Relaxed surfaces of NbAs (I41md)

Miller indices refer to the conventional cell with roughly a = 3.5 Å, c = 11.7 Å. A slab's termination, or an adsorbate's site, needn't be the most stable one. Unless it was free, the lattice is the bulk crystal's, which may come from another functional.

A (001) slab (6 As and 6 Nb atoms), relaxed in r2SCAN with the first 4 atoms held:
12
Lattice="3.4582 0 0 0 3.4582 0 0 0 30.4512" pbc="T T F"
As 1.729 1.729 13.272
Nb 0 0 14.239
As 1.729 0 16.212
Nb 0 1.729 17.18
As 0 0 7.333
Nb 1.729 1.729 8.333
As 0 1.729 10.309
Nb 1.729 0 11.299
As 0 0 19.148
Nb 1.729 1.729 20.124
As 0 1.729 22.12
Nb 1.729 0 22.891

A (103) slab (12 As and 12 Nb atoms), relaxed in r2SCAN with the first 8 atoms held:
24
Lattice="3.4582 0 0 -1.7291 7.8423 0 0 0 29.0534" pbc="T T F"
Nb 0 5.465 12.577
Nb 1.729 0.972 13.226
As 1.729 3.596 13.234
As 1.729 6.945 13.883
Nb 0 3.178 15.171
As 1.729 1.309 15.828
Nb 0 6.527 15.819
As 1.729 4.658 16.476
As 0 0.181 7.668
Nb 1.729 2.07 8.036
Nb 1.729 5.605 8.208
As 0 3.847 8.508
Nb 0 7.773 9.863
Nb 1.729 3.234 10.599
As 1.729 5.903 10.675
As 0 1.366 11.277
Nb 0 0.879 17.759
Nb 0 4.258 18.429
As 0 6.856 18.448
As 1.729 2.387 18.978
Nb 1.729 6.416 20.399
Nb 0 1.912 20.824
As 0 4.521 21.075
As 1.729 0.2 21.654

A (112) slab (14 As and 14 Nb atoms), relaxed in r2SCAN with the first 12 atoms held:
28
Lattice="4.8906 0 0 0 6.3697 0 0 0 28.6989" pbc="T T F"
As 0 2.651 11.906
As 3.668 5.836 11.906
Nb 1.223 0.359 12.277
Nb 2.445 3.544 12.277
As 2.445 1.712 14.164
As 1.223 4.897 14.164
Nb 0 2.605 14.535
Nb 3.668 5.79 14.535
As 0 0.773 16.422
As 3.668 3.958 16.422
Nb 2.445 1.666 16.793
Nb 1.223 4.851 16.793
As 3.584 1.317 7.293
As 0.084 4.502 7.293
Nb 1.18 2.223 7.872
Nb 2.488 5.408 7.872
As 1.242 0.389 9.66
As 2.426 3.574 9.66
Nb 3.68 1.299 9.975
Nb 4.879 4.484 9.975
As 1.194 3.017 18.624
As 2.474 6.202 18.624
Nb 0.013 0.724 19.128
Nb 3.655 3.908 19.128
Nb 1.255 2.955 21.094
Nb 2.413 6.14 21.094
As 3.669 2.062 21.18
As 4.89 5.247 21.18

A (105) slab (14 As and 14 Nb atoms), relaxed in r2SCAN with the first 12 atoms held:
28
Lattice="3.4582 0 0 -1.7291 10.4564 0 0 0 27.1103" pbc="T T F"
Nb 1.729 4.732 11.28
As 0 2.758 11.453
Nb 0 9.245 11.767
As 1.729 7.272 11.94
Nb 1.729 1.873 13.226
As 1.729 10.356 13.398
Nb 0 6.386 13.712
As 1.729 4.413 13.885
Nb 0 9.47 15.171
As 1.729 7.496 15.344
Nb 0 3.527 15.657
As 1.729 1.553 15.83
As 0 8.447 7.436
As 0 2.375 7.617
Nb 1.729 10.286 7.579
Nb 1.729 4.161 8.422
Nb 1.729 7.669 9.324
As 0 5.731 9.49
Nb 1.729 1.712 9.699
As 1.729 10.18 10.055
As 1.729 4.667 17.224
Nb 0 6.635 17.179
Nb 0 0.732 17.622
As 0 9.181 17.822
Nb 0 3.726 18.886
As 1.729 1.861 19.298
Nb 1.729 8.038 19.362
As 0 6.173 19.814

A (215) slab (16 As and 16 Nb atoms), relaxed in r2SCAN with the first 14 atoms held:
32
Lattice="7.7327 0 0 -3.8664 7.0386 0 0 0 24.2642" pbc="T T F"
As 5.413 0.059 10.09
Nb 6.186 2.557 10.298
As 0.773 3.79 10.413
Nb 3.866 6.714 11.267
As 2.32 0.908 11.382
Nb 3.093 3.407 11.59
As -2.32 4.64 11.705
Nb 4.64 0.525 12.559
As -0.773 1.758 12.674
Nb 0 4.256 12.882
As 2.32 5.489 12.997
Nb 1.547 1.374 13.852
As 3.866 2.607 13.967
Nb 4.64 5.106 14.175
As 0.213 5.496 7.246
As -0.69 1.928 7.736
Nb 4.748 0.823 7.842
Nb -1.936 4.152 7.927
As -3.157 6.34 8.685
Nb 2.304 5.068 8.777
As 3.754 2.927 8.921
Nb 1.536 1.689 9.119
Nb -0.791 5.859 9.878
As -0.796 6.324 14.186
Nb 6.152 2.236 15.168
Nb 1.491 6.029 15.354
As 0.797 3.498 15.455
As -0.078 0.182 15.659
Nb 3.253 3.096 16.282
Nb -1.591 6.796 16.477
As -2.253 4.342 16.627
As 4.474 0.917 16.926

A (104) slab (20 As and 20 Nb atoms), relaxed in r2SCAN with the first 16 atoms held:
40
Lattice="3.4582 0 0 0 18.1581 0 0 0 25.2446" pbc="T T F"
Nb 1.729 5.121 10.75
Nb 0 9.66 10.75
As 0 3.177 11.134
As 1.729 7.716 11.134
Nb 0 12.883 11.871
Nb 1.729 17.422 11.871
As 1.729 10.939 12.254
As 0 15.478 12.254
Nb 1.729 2.486 12.991
Nb 0 7.026 12.991
As 0 0.542 13.374
As 1.729 5.082 13.374
Nb 0 10.248 14.111
Nb 1.729 14.788 14.111
As 1.729 8.304 14.494
As 0 12.844 14.494
As 0 2.362 7.362
As 1.729 16.15 7.648
Nb 0 17.995 7.596
Nb 1.729 4.211 8.007
As 1.729 10.239 8.604
As 0 5.94 8.735
Nb 1.729 7.748 8.656
Nb 0 12.088 9.097
Nb 1.729 1.927 9.521
Nb 0 15.595 9.618
As 1.729 13.712 10.016
As 0 0.005 10.069
Nb 0 4.479 15.251
Nb 1.729 18.049 15.29
As 0 16.095 15.54
As 1.729 2.497 15.665
Nb 0 7.566 16.224
Nb 1.729 12.086 16.357
As 1.729 5.749 16.834
As 0 10.126 16.781
Nb 0 1.493 17.312
Nb 1.729 15.319 17.283
As 0 13.505 17.825
As 1.729 17.844 17.956

A (219) slab (22 As and 22 Nb atoms), relaxed in r2SCAN with the first 16 atoms held:
44
Lattice="7.7327 0 0 -2.3198 9.1119 0 0 0 25.771" pbc="T T F"
As -0.773 3.458 11.144
Nb 4.64 2.243 11.383
As -0.773 8.309 11.393
Nb 4.64 7.094 11.633
As 3.866 4.639 12.142
As 6.186 0.378 12.391
Nb 1.547 3.424 12.381
Nb 1.547 8.275 12.631
As 0.773 5.82 13.14
As 3.093 1.559 13.39
Nb 6.186 4.605 13.38
Nb 0.773 0.345 13.629
As 5.413 7.001 14.138
As 0 2.741 14.388
Nb 3.093 5.786 14.378
Nb 5.413 1.526 14.627
As 0.742 0.092 7.773
As 1.113 5.105 7.862
Nb 1.148 2.561 7.999
Nb -0.521 6.933 8.174
Nb 6.668 3.506 8.627
Nb 3.979 7.972 8.643
As 5.317 1.283 8.884
As 5.235 5.759 9.19
Nb 0.775 9.001 9.434
Nb 2.967 4.779 9.717
As 2.326 2.298 10.189
Nb -0.061 1.026 10.284
As 2.336 7.178 10.419
Nb 0.046 5.917 10.568
As 2.324 8.177 15.088
As 4.595 3.91 15.253
Nb -0.045 6.977 15.405
Nb 2.373 2.68 15.651
As 1.557 0.238 16.24
As 1.454 5.023 16.341
Nb 4.595 8.117 16.396
Nb -0.956 3.963 16.528
As 6.359 1.461 17.118
Nb 4.059 0.304 17.241
Nb 3.779 5.108 17.396
As 6.111 6.233 17.494
As 3.757 2.716 18.089
As 2.69 7.323 18.21

A (307) slab (22 As and 22 Nb atoms), relaxed in r2SCAN with the first 17 atoms held:
44
Lattice="3.4582 0 0 -1.7291 21.3971 0 0 0 25.474" pbc="T T F"
Nb 1.729 1.907 10.551
As 1.729 18.126 11.192
Nb 1.729 12.117 11.264
As 0 0.132 11.43
Nb 1.729 15.52 11.502
As 0 10.341 12.143
Nb 0 4.332 12.215
As 0 13.744 12.381
Nb 0 7.736 12.452
As 1.729 2.557 13.093
Nb 0 17.945 13.165
As 1.729 5.96 13.331
Nb 0 21.348 13.403
As 1.729 16.169 14.044
Nb 1.729 10.161 14.116
As 1.729 19.573 14.282
Nb 1.729 13.564 14.354
As 1.729 6.594 7.282
Nb 1.729 4.183 7.822
As 1.729 19.915 8.026
Nb 1.729 0.473 8.158
As 0 2.337 8.343
Nb 1.729 17.533 8.789
As 0 12.006 9.043
Nb 1.729 13.936 9.111
Nb 0 6.28 9.356
As 0 15.798 9.363
Nb 0 9.569 9.738
Nb 0 19.905 10.21
As 1.729 4.537 10.283
As 1.729 7.867 10.473
As 0 8.374 14.974
Nb 0 2.33 15.106
As 0 11.795 15.157
Nb 0 5.767 15.269
As 1.729 0.538 16.015
Nb 0 15.939 16.036
Nb 0 19.31 16.145
As 1.729 4.076 16.168
Nb 1.729 8.482 16.842
Nb 1.729 11.491 17.047
As 1.729 14.137 16.952
As 1.729 17.678 17.123
As 0 9.911 18.171

A (1 0 11) slab (22 As and 22 Nb atoms), relaxed in r2SCAN with the first 16 atoms held:
44
Lattice="3.4582 0 0 -1.7291 19.9086 0 0 0 25.6651" pbc="T T F"
Nb 1.729 14.252 10.868
Nb 0 3.472 11.124
As 0 9.011 11.477
As 0 18.139 11.732
Nb 1.729 10.949 11.89
Nb 0 0.168 12.145
As 0 5.707 12.498
As 0 14.835 12.754
Nb 1.729 7.645 12.911
Nb 1.729 16.773 13.167
As 0 2.403 13.52
As 0 11.532 13.775
Nb 1.729 4.341 13.933
Nb 1.729 13.469 14.188
As 1.729 19.008 14.542
As 0 8.228 14.797
As 1.729 2.062 7.075
As 1.729 11.517 7.635
Nb 0 3.578 8.237
Nb 0 13.247 8.234
As 0 18.821 8.349
As 1.729 8.158 8.568
Nb 0 0.847 8.838
Nb 0 10.059 9.097
As 0 15.574 9.273
As 1.729 4.917 9.644
Nb 1.729 17.532 9.846
Nb 0 6.849 10.091
As 0 12.299 10.515
As 1.729 1.503 10.712
Nb 1.729 1.053 15.046
Nb 1.729 10.146 15.362
As 1.729 15.707 15.538
As 0 5.034 15.837
Nb 0 17.668 15.983
Nb 1.729 6.907 16.129
Nb 1.729 3.388 16.792
As 1.729 12.485 16.762
Nb 0 14.318 16.792
As 0 1.561 17.175
Nb 0 10.74 17.579
As 1.729 8.848 17.803
Nb 0 19.687 17.806
As 1.729 17.763 18.12

A (211) slab (14 As and 14 Nb atoms), relaxed in r2SCAN with the first 10 atoms held:
28
Lattice="6.3697 0 0 -2.8162 7.2017 0 0 0 25.1301" pbc="T T F"
As -0.534 5.603 10.714
As 3.589 3.064 11.097
Nb 2.236 0.875 11.607
Nb 3.544 5.537 11.99
As 0.405 2.649 12.247
As 4.528 0.11 12.631
Nb 0.359 5.122 13.14
Nb 4.483 2.583 13.523
As -1.473 6.897 13.781
As 2.651 4.358 14.164
As -1.082 5.66 6.858
Nb 6.292 0.059 7.7
As 4.445 1.83 7.934
Nb 0.376 6.796 8.595
Nb 4.537 4.248 8.932
As 1.455 1.497 9.067
As 2.624 5.935 9.574
Nb 1.255 3.832 10.155
Nb 5.443 1.309 10.41
Nb 1.319 2.166 14.724
Nb 2.637 6.84 15.094
As -0.593 3.962 15.322
As 3.65 1.426 15.809
Nb -0.48 6.386 16.133
Nb 3.37 3.888 16.501
As 0.497 0.817 16.965
Nb 0.809 3.305 17.349
As 1.726 5.678 17.321

A (109) slab (18 As and 18 Nb atoms), relaxed in r2SCAN with the first 12 atoms held:
36
Lattice="3.4582 0 0 -1.7291 16.6362 0 0 0 25.16" pbc="T T F"
As 1.729 8.665 11.058
Nb 0 10.625 11.351
As 0 16.175 11.363
Nb 0 1.498 11.657
As 1.729 5.431 12.28
Nb 0 7.39 12.574
As 0 12.94 12.586
Nb 1.729 14.899 12.88
As 1.729 2.196 13.503
Nb 0 4.155 13.796
As 0 9.705 13.809
Nb 1.729 11.664 14.102
As 0 1.791 7.371
As 1.729 9.026 7.395
Nb 1.729 3.557 7.853
Nb 0 10.617 8.474
As 1.729 15.148 8.506
As 1.729 5.942 8.719
Nb 1.729 0.442 8.926
Nb 0 7.915 9.202
As 1.729 11.998 9.805
Nb 0 13.941 10.111
As 1.729 2.781 10.202
Nb 0 4.776 10.41
As 0 15.606 14.671
As 0 6.492 15.022
Nb 0 0.897 15.159
Nb 1.729 8.485 15.353
As 0 12.441 16.019
Nb 1.729 14.358 16.083
Nb 1.729 5.122 16.304
As 0 3.304 16.438
Nb 1.729 10.745 16.948
Nb 1.729 1.621 17.339
As 0 8.885 17.421
As 1.729 16.373 17.658

A (104) slab (20 As and 20 Nb atoms), relaxed in r2SCAN with the first 16 atoms held:
40
Lattice="3.4582 0 0 0 18.1581 0 0 0 26.3648" pbc="T T F"
As 0 0.542 11.134
As 1.729 5.082 11.134
Nb 0 10.248 11.871
Nb 1.729 14.788 11.871
As 1.729 8.304 12.254
As 0 12.844 12.254
Nb 0 4.391 12.991
Nb 1.729 18.01 12.991
As 1.729 2.448 13.374
As 0 16.066 13.374
Nb 0 7.614 14.111
Nb 1.729 12.153 14.111
As 1.729 5.67 14.494
As 0 10.209 14.494
Nb 0 1.757 15.231
Nb 1.729 15.376 15.231
As 0 17.794 7.527
Nb 1.729 1.501 7.98
As 1.729 7.587 8.506
As 0 3.252 8.731
Nb 1.729 5.095 8.651
Nb 0 9.422 9.163
Nb 1.729 17.424 9.633
As 1.729 11.157 9.836
Nb 0 12.971 9.777
As 0 15.452 9.901
Nb 0 7.045 10.645
Nb 1.729 2.465 10.719
As 0 13.465 15.528
As 1.729 17.96 15.596
Nb 0 5.05 16.262
Nb 1.729 9.53 16.368
As 1.729 3.185 16.756
As 0 7.573 16.807
Nb 1.729 12.744 17.287
Nb 0 17.246 17.466
As 0 10.922 17.874
As 1.729 15.273 17.904
Nb 0 1.878 18.19
As 1.729 0.291 19.195

A (102) slab (14 As and 14 Nb atoms), relaxed in r2SCAN with the first 10 atoms held:
28
Lattice="3.4582 0 0 0 13.6459 0 0 0 25.2138" pbc="T T F"
Nb 1.729 2.432 10.861
Nb 1.729 12.666 10.861
As 0 0.722 11.862
As 0 10.956 11.862
Nb 0 4.967 12.352
Nb 0 8.379 12.352
As 1.729 3.257 13.352
As 1.729 6.668 13.352
Nb 1.729 0.679 13.842
Nb 1.729 10.914 13.842
As 1.729 6.768 7.254
Nb 1.729 4.421 8.005
Nb 1.729 0.715 8.595
As 0 2.613 8.698
As 0 12.421 8.666
Nb 0 6.695 9.344
Nb 0 10.031 9.52
As 1.729 5.032 10.409
As 1.729 8.367 10.353
As 0 9.19 14.823
As 0 12.615 14.765
Nb 0 6.607 15.302
Nb 0 3.167 15.371
As 1.729 4.978 16.311
As 1.729 1.43 16.402
Nb 1.729 9.421 16.679
Nb 1.729 12.442 16.674
As 0 10.945 17.903
